Relaxed point defects in RuTe2 (Pa-3)

Each is one defect in a periodic cell, named by the atoms that it adds and removes. Nearby atoms may have rearranged, and its site needn't be the most stable one. Unless it was free, the lattice is the bulk crystal's, which may come from another functional.

One Ru vacancy (Ru15Te32, charge +2), relaxed in r2SCAN+rVV10:
47
Lattice="6.4166 -6.4166 -6.4166 6.4166 6.4166 -6.4166 6.4166 -6.4166 6.4166" pbc="T T T"
Te 13.654 -0.865 -10.386
Te 10.43 -2.395 -8.819
Te 15.226 -5.587 -7.23
Te 13.635 -2.39 -7.22
Te 8.819 0.807 -7.22
Te 7.27 3.984 -7.237
Ru 9.607 -3.229 -6.432
Ru 16.034 -3.203 -6.418
Ru 12.833 -0.002 -6.421
Te 16.806 -7.24 -5.568
Te 12.023 -4.035 -5.602
Te 10.442 -0.828 -5.605
Te 5.619 2.402 -5.616
Te 13.635 -7.227 -4.026
Te 8.811 -4.03 -4.029
Te 15.227 -4.023 -4.017
Te 7.229 -0.825 -4.031
Te 8.825 2.383 -4.022
Ru 9.608 -6.42 -3.23
Ru 16.036 -6.416 -3.211
Ru 6.416 -3.227 -3.229
Ru 12.834 -3.192 -3.196
Ru 3.214 -0.002 -3.215
Ru 9.643 0.001 -3.196
Ru 6.421 3.205 -3.212
Te 10.425 -8.802 -2.405
Te 5.6 -5.601 -2.391
Te 12.023 -5.594 -2.395
Te 4.023 -2.394 -2.409
Te 10.439 -2.39 -2.397
Te 5.615 0.808 -2.401
Te 2.444 0.82 -0.858
Te 13.632 -8.822 -0.81
Te 8.807 -5.593 -0.821
Te 7.227 -2.385 -0.823
Ru 12.834 -6.418 -0.005
Ru 3.218 -3.217 -0.008
Ru 9.644 -3.192 0.006
Ru 6.417 -0.001 -0.006
Te 11.98 -10.403 0.813
Te 10.433 -7.227 0.795
Te 5.616 -4.03 0.794
Te 4.025 -0.833 0.803
Te 7.235 -7.236 2.382
Te 8.82 -4.024 2.394
Ru 6.413 -3.207 3.203
Te 5.598 -5.555 3.96

One Ru vacancy (Ru15Te32, charge +4), relaxed in r2SCAN+rVV10:
47
Lattice="6.4166 -6.4166 -6.4166 6.4166 6.4166 -6.4166 6.4166 -6.4166 6.4166" pbc="T T T"
Te 13.636 -0.898 -10.38
Te 10.426 -2.402 -8.817
Te 12.006 0.801 -8.811
Te 7.346 3.869 -7.264
Te 15.206 -5.58 -7.235
Te 13.617 -2.384 -7.215
Te 8.825 0.777 -7.201
Ru 9.575 -3.242 -6.437
Ru 16.011 -3.216 -6.422
Te 12.016 -4.042 -5.602
Te 10.459 -0.838 -5.591
Te 5.618 2.396 -5.591
Te 16.778 -7.217 -5.528
Te 13.624 -7.216 -4.019
Te 8.811 -4.033 -4.032
Te 15.218 -4.025 -4.011
Te 7.241 -0.828 -4.035
Te 8.837 2.378 -4.017
Ru 9.589 -6.427 -3.244
Ru 16.029 -6.417 -3.202
Ru 6.413 -3.244 -3.247
Ru 12.838 -3.177 -3.177
Ru 9.659 0.007 -3.183
Ru 6.427 3.191 -3.203
Te 10.415 -8.798 -2.41
Te 12.009 -5.593 -2.392
Te 4.033 -2.394 -2.416
Te 10.441 -2.386 -2.393
Te 5.627 0.794 -2.406
Te 2.472 0.799 -0.898
Te 13.633 -8.815 -0.835
Te 8.793 -5.582 -0.834
Te 7.234 -2.377 -0.824
Ru 6.417 -6.418 -0.004
Ru 12.834 -6.418 -0.005
Ru 3.24 -3.203 -0.005
Ru 9.675 -3.177 0.011
Ru 6.418 -0.001 -0.003
Te 11.906 -10.287 0.838
Te 10.427 -7.197 0.777
Te 5.633 -4.035 0.789
Te 4.045 -0.839 0.808
Te 7.244 -7.222 2.385
Te 8.825 -4.017 2.39
Ru 9.637 -6.418 3.193
Ru 6.407 -3.197 3.194
Te 5.613 -5.524 3.955

One Ru vacancy (Ru15Te32, charge -2), loosely relaxed in r2SCAN+rVV10:
47
Lattice="6.4166 -6.4166 -6.4166 6.4166 6.4166 -6.4166 6.4166 -6.4166 6.4166" pbc="T T T"
Te 13.653 -0.866 -10.459
Ru 12.831 -3.221 -9.61
Te 10.433 -2.39 -8.812
Te 15.254 -5.604 -7.212
Te 13.635 -2.381 -7.237
Te 8.816 0.816 -7.235
Te 7.263 4.061 -7.235
Ru 9.646 -3.226 -6.423
Ru 6.425 -0.005 -6.42
Ru 12.824 0 -6.423
Ru 9.628 3.182 -6.426
Te 16.873 -7.254 -5.566
Te 12.032 -4.032 -5.601
Te 10.428 -0.829 -5.612
Te 5.63 2.411 -5.626
Te 13.644 -7.237 -4.023
Te 8.809 -4.039 -4.03
Te 15.23 -4.03 -4.028
Te 7.228 -0.822 -4.02
Te 13.631 -0.8 -4.002
Te 8.812 2.377 -4.027
Ru 9.625 -6.419 -3.188
Ru 16.015 -6.422 -3.212
Ru 6.406 -3.191 -3.225
Ru 12.845 -3.225 -3.205
Ru 3.24 0.002 -3.228
Ru 9.628 0.001 -3.231
Te 10.44 -8.799 -2.399
Te 5.617 -5.615 -2.43
Te 12.024 -5.592 -2.397
Te 4.02 -2.388 -2.398
Te 10.449 -2.376 -2.388
Te 5.606 0.818 -2.395
Te 2.384 0.826 -0.868
Te 13.623 -8.839 -0.8
Te 8.811 -5.594 -0.81
Te 7.219 -2.384 -0.826
Ru 9.617 -9.601 -0.002
Ru 9.605 -3.201 -0.003
Ru 6.417 -0.001 0.001
Te 11.983 -10.48 0.807
Te 10.443 -7.234 0.797
Te 5.613 -4.033 0.811
Te 3.995 -0.817 0.791
Te 8.817 -4.029 2.386
Ru 6.42 -3.201 3.184
Te 5.599 -5.554 4.037

One Ru vacancy (Ru15Te32, charge +3, atomic moments summing to 0.8 μB), relaxed in r2SCAN+rVV10:
47
Lattice="6.4166 -6.4166 -6.4166 6.4166 6.4166 -6.4166 6.4166 -6.4166 6.4166" pbc="T T T"
Te 13.647 -0.882 -10.382
Te 10.427 -2.399 -8.818
Te 12.012 0.808 -8.809
Te 15.215 -5.582 -7.232
Te 13.626 -2.387 -7.217
Te 8.822 0.793 -7.209
Te 7.31 3.93 -7.25
Ru 9.59 -3.235 -6.434
Ru 16.021 -3.208 -6.421
Te 12.02 -4.039 -5.601
Te 10.451 -0.833 -5.598
Te 5.619 2.401 -5.605
Te 16.787 -7.227 -5.545
Te 13.629 -7.22 -4.022
Te 8.81 -4.033 -4.031
Te 15.222 -4.024 -4.014
Te 7.236 -0.828 -4.033
Te 8.831 2.38 -4.018
Ru 9.601 -6.422 -3.236
Ru 16.033 -6.416 -3.205
Ru 6.415 -3.236 -3.239
Ru 12.836 -3.184 -3.188
Ru 9.652 0.003 -3.189
Ru 6.423 3.199 -3.208
Te 10.42 -8.8 -2.408
Te 12.017 -5.592 -2.391
Te 4.029 -2.396 -2.411
Te 10.44 -2.388 -2.395
Te 5.622 0.801 -2.404
Te 2.465 0.808 -0.881
Te 13.631 -8.82 -0.821
Te 8.8 -5.587 -0.827
Te 7.231 -2.381 -0.825
Ru 6.418 -6.419 -0.004
Ru 12.833 -6.418 -0.003
Ru 3.229 -3.212 -0.005
Ru 9.66 -3.184 0.009
Ru 6.417 -0.002 -0.005
Te 11.94 -10.35 0.823
Te 10.429 -7.213 0.784
Te 5.625 -4.034 0.791
Te 4.035 -0.838 0.806
Te 7.239 -7.228 2.384
Te 8.823 -4.021 2.391
Ru 9.634 -6.42 3.196
Ru 6.411 -3.201 3.198
Te 5.606 -5.537 3.957

One Ru vacancy (Ru15Te32, charge +1, atomic moments summing to 0.8 μB), loosely relaxed in r2SCAN+rVV10:
47
Lattice="6.4166 -6.4166 -6.4166 6.4166 6.4166 -6.4166 6.4166 -6.4166 6.4166" pbc="T T T"
Te 13.652 -0.864 -10.416
Te 10.434 -2.394 -8.819
Te 12.02 0.811 -8.823
Te 15.232 -5.599 -7.227
Te 13.64 -2.392 -7.223
Te 8.818 0.814 -7.224
Te 7.266 4.015 -7.221
Ru 9.629 -3.235 -6.433
Ru 16.039 -3.207 -6.414
Ru 6.419 -0.001 -6.418
Ru 12.827 -0.004 -6.426
Te 16.825 -7.237 -5.571
Te 12.035 -4.034 -5.591
Te 10.437 -0.834 -5.61
Te 5.619 2.409 -5.61
Te 13.637 -7.226 -4.027
Te 8.812 -4.035 -4.032
Te 15.23 -4.027 -4.015
Te 7.237 -0.82 -4.026
Te 13.641 -0.81 -4.027
Te 8.823 2.386 -4.025
Ru 9.605 -6.424 -3.214
Ru 16.028 -6.419 -3.206
Ru 6.41 -3.222 -3.244
Ru 12.841 -3.194 -3.179
Ru 9.65 0.008 -3.211
Ru 6.419 3.201 -3.206
Te 10.431 -8.802 -2.4
Te 12.017 -5.596 -2.393
Te 4.021 -2.39 -2.41
Te 10.436 -2.384 -2.398
Te 5.606 0.808 -2.4
Te 2.417 0.812 -0.857
Te 13.639 -8.827 -0.813
Te 8.805 -5.592 -0.817
Te 7.222 -2.392 -0.83
Ru 3.214 -3.21 -0.011
Ru 9.63 -3.196 0.001
Ru 6.417 -0.004 -0.008
Te 11.987 -10.429 0.797
Te 10.434 -7.229 0.798
Te 5.611 -4.032 0.799
Te 4.017 -0.819 0.8
Te 8.818 -4.024 2.388
Ru 9.632 -6.418 3.195
Ru 6.418 -3.205 3.2
Te 5.601 -5.554 3.996

One Ru vacancy (Ru15Te32, charge +5, atomic moments summing to 0.8 μB), relaxed in r2SCAN+rVV10:
47
Lattice="6.4166 -6.4166 -6.4166 6.4166 6.4166 -6.4166 6.4166 -6.4166 6.4166" pbc="T T T"
Te 13.671 -0.9 -10.31
Te 10.422 -2.401 -8.816
Te 12.001 0.81 -8.804
Te 7.351 3.85 -7.284
Te 15.206 -5.58 -7.23
Te 13.609 -2.387 -7.207
Te 8.825 0.775 -7.203
Ru 9.578 -3.239 -6.435
Ru 16.009 -3.218 -6.426
Te 12.013 -4.048 -5.604
Te 10.456 -0.841 -5.596
Te 5.613 2.394 -5.604
Te 16.769 -7.221 -5.534
Te 13.622 -7.215 -4.026
Te 8.81 -4.026 -4.031
Te 15.218 -4.031 -4.013
Te 7.241 -0.82 -4.033
Te 8.835 2.382 -4.023
Ru 12.831 -9.619 -3.207
Ru 9.587 -6.426 -3.242
Ru 16.032 -6.419 -3.203
Ru 6.412 -3.238 -3.242
Ru 12.838 -3.183 -3.184
Ru 9.667 0.006 -3.184
Ru 6.421 3.201 -3.219
Te 10.416 -8.801 -2.403
Te 12.012 -5.6 -2.39
Te 4.032 -2.39 -2.412
Te 10.439 -2.395 -2.395
Te 5.629 0.796 -2.399
Te 2.481 0.799 -0.894
Te 13.637 -8.812 -0.821
Te 8.794 -5.58 -0.831
Te 7.237 -2.372 -0.822
Ru 6.417 -6.417 -0.003
Ru 12.834 -6.418 -0.003
Ru 3.24 -3.201 0
Ru 9.672 -3.183 0.008
Ru 6.418 -0.001 -0.004
Te 10.426 -7.195 0.775
Te 5.639 -4.031 0.782
Te 4.046 -0.84 0.804
Te 11.898 -10.269 0.858
Te 7.25 -7.231 2.38
Te 8.829 -4.019 2.39
Ru 9.636 -6.418 3.192
Te 5.582 -5.518 3.885

One Ru vacancy (Ru15Te32, charge -1, atomic moments summing to 0.9 μB), loosely relaxed in r2SCAN+rVV10:
47
Lattice="6.4166 -6.4166 -6.4166 6.4166 6.4166 -6.4166 6.4166 -6.4166 6.4166" pbc="T T T"
Te 13.665 -0.866 -10.451
Ru 12.828 -3.214 -9.617
Te 10.433 -2.386 -8.816
Te 12.028 0.798 -8.84
Te 15.242 -5.608 -7.214
Te 13.64 -2.383 -7.233
Te 8.811 0.815 -7.225
Te 7.264 4.043 -7.222
Ru 9.649 -3.219 -6.427
Ru 9.63 3.192 -6.425
Te 16.85 -7.244 -5.565
Te 12.037 -4.032 -5.597
Te 10.437 -0.826 -5.609
Te 5.621 2.41 -5.616
Te 13.643 -7.236 -4.028
Te 8.813 -4.044 -4.041
Te 15.226 -4.025 -4.023
Te 7.229 -0.826 -4.031
Te 8.812 2.38 -4.026
Ru 9.623 -6.422 -3.196
Ru 16.011 -6.416 -3.201
Ru 6.413 -3.212 -3.235
Ru 12.838 -3.2 -3.193
Ru 3.239 -0.002 -3.223
Ru 9.629 0.003 -3.227
Te 10.44 -8.801 -2.4
Te 12.025 -5.589 -2.401
Te 4.023 -2.394 -2.403
Te 10.436 -2.377 -2.387
Te 5.609 0.816 -2.399
Te 2.4 0.824 -0.858
Te 13.634 -8.832 -0.81
Te 8.813 -5.594 -0.815
Te 7.217 -2.391 -0.828
Ru 9.621 -9.616 -0.003
Ru 6.416 -6.417 -0.005
Ru 12.829 -6.421 -0.008
Ru 9.606 -3.202 0
Ru 6.412 -0.005 -0.005
Te 11.987 -10.461 0.797
Te 10.434 -7.239 0.801
Te 5.612 -4.034 0.809
Te 4.003 -0.816 0.792
Te 7.223 -7.211 2.412
Te 8.822 -4.032 2.389
Ru 6.426 -3.207 3.192
Te 5.586 -5.553 4.029

One Te vacancy (Ru16Te31, charge +2), relaxed in r2SCAN+rVV10:
47
Lattice="6.4166 -6.4166 -6.4166 6.4166 6.4166 -6.4166 6.4166 -6.4166 6.4166" pbc="T T T"
Ru 12.815 -3.21 -9.62
Te 10.439 -2.376 -8.836
Te 12.002 0.824 -8.796
Te 8.827 -5.58 -7.185
Te 13.639 -2.388 -7.222
Te 8.813 0.83 -7.234
Te 7.227 4.038 -7.214
Ru 9.65 -3.142 -6.525
Ru 6.435 -6.404 -6.406
Ru 12.84 -6.415 -6.412
Ru 6.424 0.003 -6.418
Ru 9.622 3.206 -6.435
Te 10.46 -0.811 -5.656
Te 5.653 -4.019 -5.593
Te 11.994 -4.038 -5.621
Te 7.254 -7.195 -4.015
Te 13.655 -7.24 -4.029
Te 15.22 -4.037 -4.04
Te 7.209 -0.853 -4.037
Te 13.644 -0.83 -4.023
Te 8.798 2.372 -4.032
Ru 9.693 -6.532 -3.18
Ru 16.036 -6.433 -3.216
Ru 12.745 -3.216 -3.204
Ru 9.621 -0.097 -3.241
Ru 3.226 -0.014 -3.213
Ru 6.308 -3.182 -3.147
Te 10.448 -8.84 -2.398
Te 12.03 -5.648 -2.379
Te 3.999 -2.39 -2.387
Te 10.461 -2.369 -2.379
Te 5.613 0.822 -2.397
Te 13.649 -8.782 -0.844
Te 8.807 -5.617 -0.849
Te 7.184 -2.368 -0.81
Te 8.819 0.809 -0.827
Ru 9.613 -3.199 -0.095
Ru 9.624 -9.617 -0.022
Ru 6.425 -6.412 0.001
Te 10.441 -7.23 0.799
Te 5.605 -4.034 0.816
Te 12.018 -4.028 0.797
Te 4.039 -0.846 0.818
Te 10.448 -0.807 0.805
Te 8.804 -4.038 2.38
Ru 6.406 -3.214 3.198
Te 5.62 -5.607 4.023

One Te vacancy (Ru16Te31, charge +1, atomic moments summing to 0.8 μB), relaxed in r2SCAN+rVV10:
47
Lattice="6.4166 -6.4166 -6.4166 6.4166 6.4166 -6.4166 6.4166 -6.4166 6.4166" pbc="T T T"
Ru 12.818 -3.199 -9.622
Te 10.436 -2.377 -8.826
Te 8.823 -5.577 -7.182
Te 13.642 -2.389 -7.219
Te 8.814 0.83 -7.235
Ru 9.652 -3.138 -6.503
Ru 6.429 -6.41 -6.412
Ru 6.422 0.001 -6.421
Ru 9.617 3.209 -6.432
Te 5.657 -4.025 -5.59
Te 12.004 -4.04 -5.614
Te 10.454 -0.801 -5.64
Te 7.26 -7.186 -4.02
Te 13.657 -7.24 -4.033
Te 15.231 -4.035 -4.037
Te 7.222 -0.847 -4.034
Te 13.645 -0.831 -4.017
Te 8.795 2.383 -4.034
Ru 9.698 -6.512 -3.18
Ru 16.043 -6.429 -3.218
Ru 12.793 -3.228 -3.226
Ru 3.228 -0.009 -3.203
Ru 9.61 -0.037 -3.24
Ru 6.328 -3.182 -3.143
Te 10.366 -2.458 -2.471
Te 10.446 -8.831 -2.399
Te 5.59 -5.591 -2.379
Te 12.043 -5.633 -2.385
Te 4.007 -2.393 -2.387
Te 5.619 0.827 -2.403
Te 12.015 0.798 -2.395
Te 13.65 -8.785 -0.839
Te 8.809 -5.609 -0.84
Te 7.197 -2.377 -0.799
Te 13.627 -2.383 -0.819
Te 8.821 0.814 -0.829
Ru 9.631 -9.617 -0.015
Ru 6.423 -6.415 0.002
Ru 9.606 -3.223 -0.041
Ru 6.421 -0.003 -0.004
Te 10.441 -7.23 0.803
Te 5.602 -4.034 0.818
Te 12.015 -4.026 0.797
Te 4.038 -0.841 0.819
Te 10.444 -0.827 0.789
Te 8.804 -4.037 2.392
Ru 6.407 -3.213 3.201

One interstitial Ru atom (Ru17Te32, charge +2), loosely relaxed in r2SCAN+rVV10:
49
Lattice="6.4166 -6.4166 -6.4166 6.4166 6.4166 -6.4166 6.4166 -6.4166 6.4166" pbc="T T T"
Te 13.645 -0.856 -10.418
Te 10.493 -2.352 -8.853
Te 12.035 0.789 -8.802
Te 13.636 -2.37 -7.248
Te 8.834 0.842 -7.236
Te 7.233 3.97 -7.208
Ru 15.977 -3.213 -6.427
Ru 9.786 -3.029 -6.445
Ru 7.6 -4.149 -5.852
Te 12.03 -4.014 -5.582
Te 10.501 -0.748 -5.601
Te 5.598 2.375 -5.583
Te 13.636 -7.219 -4.06
Te 15.155 -4.035 -4.002
Te 7.24 -0.839 -4.048
Te 13.644 -0.818 -4.033
Te 8.829 2.38 -4.032
Te 8.962 -4.017 -3.808
Ru 6.452 -3.272 -3.278
Ru 9.645 -6.431 -3.181
Ru 16.035 -6.414 -3.225
Ru 12.843 -3.194 -3.184
Ru 9.632 -0.003 -3.215
Ru 6.431 3.19 -3.217
Te 10.447 -8.82 -2.399
Te 12.03 -5.593 -2.388
Te 4.025 -2.42 -2.425
Te 5.604 0.802 -2.417
Te 10.534 -2.295 -2.307
Te 13.78 -8.633 -0.983
Te 2.352 0.57 -0.914
Te 8.831 -5.607 -0.785
Te 7.233 -2.385 -0.838
Te 8.769 0.822 -0.839
Ru 6.435 -6.404 -0.007
Ru 12.839 -6.409 -0.01
Ru 3.23 -3.204 -0.006
Ru 9.636 -3.207 0.022
Ru 6.392 0.001 -0.026
Ru 12.777 -0.049 0.019
Te 10.458 -7.253 0.791
Te 5.626 -4.025 0.794
Te 4.044 -0.844 0.843
Te 10.373 -0.845 0.821
Te 11.646 -10.636 0.951
Te 8.82 -4.035 2.407
Ru 9.634 -6.452 3.174
Ru 6.432 -3.197 3.176
Te 5.596 -5.576 4.002

One interstitial Ru atom (Ru17Te32, charge +4), loosely relaxed in r2SCAN+rVV10:
49
Lattice="6.4166 -6.4166 -6.4166 6.4166 6.4166 -6.4166 6.4166 -6.4166 6.4166" pbc="T T T"
Te 13.665 -0.853 -10.412
Te 10.477 -2.378 -8.879
Te 12.033 0.779 -8.799
Te 13.626 -2.369 -7.263
Te 8.832 0.837 -7.242
Te 7.236 4.004 -7.212
Ru 9.722 -3.127 -6.473
Ru 6.414 -6.367 -6.392
Ru 15.949 -3.21 -6.428
Ru 7.596 -4.085 -5.756
Te 12.049 -4.033 -5.592
Te 10.478 -0.776 -5.621
Te 5.603 2.387 -5.604
Te 13.637 -7.219 -4.066
Te 15.147 -4.032 -3.99
Te 7.246 -0.839 -4.047
Te 8.822 2.375 -4.041
Te 8.946 -4.074 -3.688
Ru 6.446 -3.287 -3.287
Ru 9.663 -6.459 -3.165
Ru 16.042 -6.416 -3.23
Ru 12.829 -3.186 -3.191
Ru 9.634 -0.013 -3.223
Ru 6.423 3.19 -3.23
Te 10.431 -8.841 -2.403
Te 12.044 -5.598 -2.388
Te 4.013 -2.41 -2.416
Te 5.627 0.792 -2.424
Te 10.533 -2.286 -2.324
Te 13.719 -8.634 -1
Te 2.458 0.67 -0.889
Te 8.827 -5.623 -0.771
Te 7.228 -2.389 -0.833
Te 8.774 0.81 -0.847
Ru 6.429 -6.42 -0.003
Ru 12.842 -6.413 -0.016
Ru 3.228 -3.207 -0.012
Ru 9.645 -3.204 -0.002
Ru 6.4 -0.009 -0.027
Te 10.454 -7.247 0.798
Te 5.616 -4.032 0.793
Te 4.047 -0.859 0.849
Te 10.394 -0.84 0.81
Te 11.609 -10.583 0.937
Te 7.235 -7.232 2.387
Te 8.821 -4.04 2.38
Ru 9.649 -6.439 3.174
Ru 6.433 -3.194 3.181
Te 5.613 -5.573 3.994

One interstitial Ru atom (Ru17Te32, charge +3, atomic moments summing to 0.9 μB), loosely relaxed in r2SCAN+rVV10:
49
Lattice="6.4166 -6.4166 -6.4166 6.4166 6.4166 -6.4166 6.4166 -6.4166 6.4166" pbc="T T T"
Te 13.659 -0.85 -10.415
Te 10.483 -2.363 -8.874
Te 12.035 0.782 -8.802
Te 13.622 -2.372 -7.249
Te 8.831 0.842 -7.239
Te 7.232 3.989 -7.214
Ru 9.748 -3.083 -6.476
Ru 19.225 -6.411 -6.395
Ru 15.961 -3.212 -6.431
Ru 7.594 -4.111 -5.792
Te 12.036 -4.034 -5.591
Te 10.487 -0.766 -5.621
Te 5.603 2.382 -5.592
Te 13.639 -7.22 -4.061
Te 15.145 -4.033 -3.996
Te 7.246 -0.836 -4.043
Te 13.647 -0.817 -4.03
Te 8.825 2.381 -4.036
Te 8.955 -4.058 -3.738
Ru 6.451 -3.28 -3.279
Ru 9.657 -6.453 -3.166
Ru 16.035 -6.414 -3.224
Ru 12.828 -3.189 -3.192
Ru 9.643 -0.004 -3.226
Ru 6.427 3.194 -3.222
Te 10.441 -8.834 -2.4
Te 12.039 -5.596 -2.387
Te 4.02 -2.42 -2.422
Te 5.613 0.8 -2.418
Te 10.527 -2.29 -2.316
Te 13.744 -8.635 -0.997
Te 2.413 0.628 -0.896
Te 8.832 -5.617 -0.773
Te 7.234 -2.387 -0.836
Te 8.773 0.816 -0.849
Ru 6.433 -6.409 -0.004
Ru 12.842 -6.409 -0.012
Ru 3.227 -3.2 -0.009
Ru 9.642 -3.205 0.012
Ru 6.403 -0.008 -0.025
Te 10.457 -7.252 0.795
Te 5.618 -4.025 0.789
Te 10.382 -0.836 0.816
Te 11.621 -10.609 0.948
Te 4.05 -0.849 0.85
Te 8.821 -4.041 2.395
Ru 9.642 -6.453 3.176
Ru 6.431 -3.196 3.171
Te 5.613 -5.57 3.999

One interstitial Ru atom (Ru17Te32, charge +1, atomic moments summing to 0.8 μB), loosely relaxed in r2SCAN+rVV10:
49
Lattice="6.4166 -6.4166 -6.4166 6.4166 6.4166 -6.4166 6.4166 -6.4166 6.4166" pbc="T T T"
Te 13.667 -0.853 -10.422
Te 10.486 -2.356 -8.846
Te 12.038 0.789 -8.799
Te 13.63 -2.36 -7.259
Te 8.831 0.847 -7.24
Te 7.228 3.977 -7.212
Ru 15.966 -3.211 -6.422
Ru 9.779 -3.045 -6.437
Ru 6.423 0.029 -6.422
Ru 7.59 -4.104 -5.868
Te 12.025 -4.011 -5.587
Te 10.5 -0.761 -5.602
Te 5.591 2.376 -5.578
Te 13.648 -7.227 -4.069
Te 15.15 -4.035 -4.005
Te 7.246 -0.848 -4.049
Te 13.651 -0.821 -4.029
Te 8.82 2.378 -4.034
Te 8.943 -4.062 -3.821
Ru 6.449 -3.271 -3.261
Ru 9.669 -6.448 -3.17
Ru 16.041 -6.41 -3.223
Ru 12.838 -3.195 -3.19
Ru 9.639 0.001 -3.222
Ru 6.424 3.2 -3.224
Te 10.451 -8.834 -2.387
Te 12.04 -5.591 -2.382
Te 4.027 -2.418 -2.415
Te 5.609 0.808 -2.414
Te 10.52 -2.3 -2.308
Te 13.753 -8.601 -1.014
Te 2.355 0.597 -0.89
Te 8.834 -5.614 -0.787
Te 7.234 -2.384 -0.839
Te 8.776 0.819 -0.843
Ru 6.437 -6.402 -0.001
Ru 3.228 -3.207 -0.001
Ru 9.631 -3.214 0.024
Ru 12.788 -0.055 0.022
Ru 6.406 0.007 -0.025
Te 10.461 -7.256 0.8
Te 5.616 -4.029 0.792
Te 10.382 -0.857 0.823
Te 4.057 -0.848 0.849
Te 11.644 -10.633 0.946
Te 8.812 -4.043 2.401
Ru 9.637 -6.448 3.184
Ru 6.425 -3.202 3.156
Te 5.603 -5.577 4.007

One interstitial Ru atom (Ru17Te32, charge +5, atomic moments summing to 0.9 μB), loosely relaxed in r2SCAN+rVV10:
49
Lattice="6.4166 -6.4166 -6.4166 6.4166 6.4166 -6.4166 6.4166 -6.4166 6.4166" pbc="T T T"
Te 13.663 -0.857 -10.399
Te 10.47 -2.377 -8.885
Te 12.031 0.776 -8.783
Te 13.616 -2.366 -7.26
Te 8.83 0.846 -7.235
Te 7.239 4.009 -7.205
Ru 9.714 -3.141 -6.476
Ru 6.426 -6.351 -6.372
Ru 15.935 -3.216 -6.422
Ru 7.549 -4.075 -5.773
Te 12.047 -4.036 -5.584
Te 10.484 -0.78 -5.635
Te 5.604 2.386 -5.605
Te 13.641 -7.21 -4.072
Te 7.258 -0.833 -4.052
Te 15.139 -4.023 -3.972
Te 13.651 -0.826 -4.026
Te 8.828 2.381 -4.034
Te 8.963 -4.091 -3.732
Ru 6.452 -3.3 -3.308
Ru 9.666 -6.466 -3.166
Ru 16.052 -6.401 -3.231
Ru 12.817 -3.187 -3.182
Ru 9.643 -0.018 -3.23
Ru 6.417 3.185 -3.227
Te 10.432 -8.843 -2.388
Te 12.042 -5.6 -2.388
Te 4.018 -2.411 -2.401
Te 5.625 0.784 -2.428
Te 10.525 -2.285 -2.327
Te 13.732 -8.615 -1.014
Te 2.481 0.674 -0.883
Te 8.773 0.8 -0.857
Te 8.833 -5.622 -0.774
Te 7.233 -2.389 -0.845
Ru 6.438 -6.413 0.007
Ru 12.842 -6.411 -0.02
Ru 3.232 -3.201 -0.002
Ru 9.65 -3.204 -0.011
Ru 6.404 -0.009 -0.034
Te 10.451 -7.25 0.799
Te 5.622 -4.027 0.788
Te 10.39 -0.841 0.807
Te 4.056 -0.858 0.859
Te 11.571 -10.59 0.959
Te 8.818 -4.044 2.379
Ru 9.645 -6.446 3.175
Ru 6.43 -3.189 3.179
Te 5.623 -5.57 3.991

One interstitial Te atom (Ru16Te33, charge +4), loosely relaxed in r2SCAN+rVV10:
49
Lattice="6.4166 -6.4166 -6.4166 6.4166 6.4166 -6.4166 6.4166 -6.4166 6.4166" pbc="T T T"
Te 10.49 -2.38 -8.866
Te 13.632 -2.38 -7.241
Te 8.883 0.896 -7.242
Te 7.243 4.044 -7.201
Ru 6.471 0.047 -6.46
Ru 6.479 -6.362 -6.389
Ru 15.953 -3.253 -6.406
Ru 9.626 -3.222 -6.442
Ru 12.855 -0.028 -6.375
Te 7.171 -3.876 -5.802
Te 12.034 -4.034 -5.633
Te 10.456 -0.816 -5.612
Te 5.626 2.371 -5.606
Te 13.675 -7.174 -4.144
Te 7.283 -0.813 -4.059
Te 7.273 -7.268 -3.994
Te 15.024 -3.931 -3.955
Te 8.846 2.391 -4.031
Te 9.044 -4.089 -3.785
Ru 16.104 -6.334 -3.282
Ru 3.264 -0.035 -3.262
Ru 9.686 -6.477 -3.175
Ru 6.472 -3.252 -3.239
Ru 12.77 -3.166 -3.165
Ru 9.65 0.016 -3.216
Ru 6.436 3.2 -3.224
Te 5.642 0.805 -2.451
Te 10.465 -8.858 -2.37
Te 12.038 -5.575 -2.4
Te 4.041 -2.383 -2.396
Te 5.698 -5.634 -2.278
Te 10.503 -2.264 -2.318
Te 13.826 -8.417 -1.249
Te 2.56 0.708 -0.916
Te 8.771 0.799 -0.86
Te 8.849 -5.677 -0.776
Te 7.236 -2.411 -0.843
Ru 6.417 0 -0.062
Ru 9.636 -3.275 -0.03
Ru 3.249 -3.186 -0.011
Te 10.421 -0.984 0.748
Te 10.511 -7.309 0.784
Te 5.62 -4.043 0.795
Te 4.069 -0.858 0.847
Te 11.14 -11.055 1.394
Te 8.84 -4.056 2.346
Te 7.238 -7.212 2.416
Ru 6.468 -3.189 3.122
Te 5.64 -5.531 4.023
